Relaxed surfaces of MnSi (P213)

Miller indices refer to the conventional cell with roughly a = 4.5 Å. A slab's termination, or an adsorbate's site, needn't be the most stable one. Unless it was free, the lattice is the bulk crystal's, which may come from another functional.

A (100) slab (12 Mn and 12 Si atoms, net moment 15.8 μB), relaxed in PBEsol:
24
Lattice="4.4705 0 0 0 4.4705 0 0 0 26.4661" pbc="T T F"
Mn 0.624 0.493 7.233
Si 1.569 2.736 7.262
Si 2.916 0.704 7.993
Mn 3.813 2.877 8.125
Mn 1.628 3.872 9.375
Si 0.68 1.571 9.493
Si 3.781 3.793 10.296
Mn 2.857 1.617 10.374
Mn 0.613 0.61 11.622
Si 1.556 2.929 11.692
Si 2.925 0.695 12.539
Mn 3.864 2.852 12.615
Si 0.69 1.541 13.928
Mn 1.628 3.854 13.851
Mn 2.848 1.626 14.844
Si 3.791 3.777 14.774
Mn 0.621 0.618 16.092
Si 1.545 2.913 16.17
Si 2.915 0.664 16.973
Mn 3.863 2.834 17.092
Mn 1.578 3.829 18.342
Si 0.681 1.532 18.473
Mn 2.859 1.743 19.233
Si 3.804 3.97 19.204

A (110) slab (16 Mn and 16 Si atoms, net moment 23.4 μB), relaxed in PBEsol:
32
Lattice="4.4705 0 0 0 6.3223 0 0 0 26.5499" pbc="T T F"
Si 1.552 1.247 7.075
Si 0.647 5.323 7.709
Mn 3.799 0.914 7.764
Mn 2.872 4.815 8.38
Mn 0.628 3.092 8.521
Si 2.92 2.594 9.253
Mn 1.627 0.697 9.372
Si 3.791 0.006 9.946
Si 1.549 4.731 10.282
Si 0.694 2.183 10.906
Mn 3.857 4.03 10.904
Mn 2.858 1.591 11.612
Mn 0.62 6.316 11.781
Mn 1.633 3.875 12.474
Si 2.929 5.729 12.483
Si 3.791 3.161 13.09
Si 1.555 1.58 13.46
Mn 3.868 0.867 14.076
Si 0.694 5.335 14.067
Mn 2.855 4.748 14.769
Mn 0.623 3.15 14.938
Mn 1.622 0.712 15.646
Si 2.929 2.559 15.644
Si 3.784 0.011 16.268
Si 1.556 4.736 16.604
Mn 3.863 4.045 17.177
Si 0.685 2.148 17.297
Mn 2.863 1.65 18.029
Mn 0.636 6.249 18.17
Mn 1.563 3.828 18.786
Si 2.882 5.741 18.841
Si 3.788 3.495 19.475

A (210) slab (24 Mn and 24 Si atoms, net moment 33.2 μB), relaxed in PBEsol:
48
Lattice="4.4705 0 0 0 9.9964 0 0 0 24.8947" pbc="T T F"
Si 0.689 8.077 7.09
Mn 1.503 3.043 7.237
Si 1.675 0.615 7.321
Mn 0.6 5.729 7.29
Si 3.7 2.348 7.479
Mn 2.89 7.343 7.607
Si 2.868 4.93 7.661
Mn 3.914 9.864 7.777
Mn 0.59 1.711 9.243
Si 0.677 4.062 9.163
Mn 1.64 9.167 9.172
Si 1.56 6.696 9.384
Si 3.805 8.308 9.539
Mn 2.857 3.293 9.612
Mn 3.85 5.823 9.711
Si 2.915 0.948 9.766
Si 0.694 0.066 11.14
Mn 1.624 5.177 11.17
Mn 0.623 7.719 11.279
Si 1.544 2.691 11.363
Si 3.781 4.309 11.517
Mn 2.854 9.274 11.633
Mn 3.861 1.818 11.728
Si 2.934 6.927 11.758
Si 0.699 6.069 13.137
Mn 1.626 1.181 13.167
Mn 0.618 3.722 13.261
Si 1.546 8.686 13.378
Si 3.779 0.307 13.532
Mn 2.858 5.276 13.616
Mn 3.859 7.818 13.725
Si 2.929 2.933 13.754
Si 0.68 2.051 15.128
Mn 1.614 7.172 15.183
Mn 0.622 9.702 15.283
Si 1.57 4.687 15.356
Si 3.795 6.299 15.511
Mn 2.826 1.288 15.652
Mn 3.875 3.828 15.723
Si 2.912 8.933 15.732
Mn 1.679 3.131 17.118
Si 0.633 8.066 17.233
Mn 0.655 5.652 17.288
Si 1.465 0.651 17.416
Si 3.91 2.384 17.573
Mn 2.835 7.267 17.605
Mn 3.739 9.952 17.657
Si 2.924 4.918 17.804

A (111) slab (16 Mn and 16 Si atoms, net moment 20.8 μB), relaxed in PBEsol with the first 14 atoms held:
32
Lattice="6.3223 0 0 3.1611 5.4753 0 0 0 24.2817" pbc="T T F"
Mn 2.447 0.412 10.565
Mn 4.742 1.913 10.565
Mn 2.295 3.15 10.565
Si 6.925 1.477 11.317
Si 4.139 4.215 11.317
Si 7.903 5.259 11.317
Mn 6.322 3.65 11.98
Si 3.161 1.825 12.302
Mn 1.581 0.088 13.146
Mn 5.456 1.325 13.146
Mn 2.447 4.062 13.146
Si 7.3 2.389 13.899
Si 4.742 3.434 13.899
Si 6.925 5.127 13.899
Si 0 0 7.129
Mn 5.719 2.2 8.025
Mn 7.88 3.853 8.025
Mn 5.368 4.898 8.025
Si 4.126 0.587 8.692
Si 1.606 1.608 8.692
Si 3.751 3.28 8.692
Mn 0 0 9.445
Si 6.322 3.65 9.766
Mn 3.161 1.825 14.579
Si 0 0 14.859
Mn 5.631 2.248 15.726
Mn 7.882 3.753 15.726
Mn 5.454 4.95 15.726
Si 4.166 0.544 16.435
Si 1.55 1.596 16.435
Si 3.768 3.336 16.435
Mn 0 0 17.128
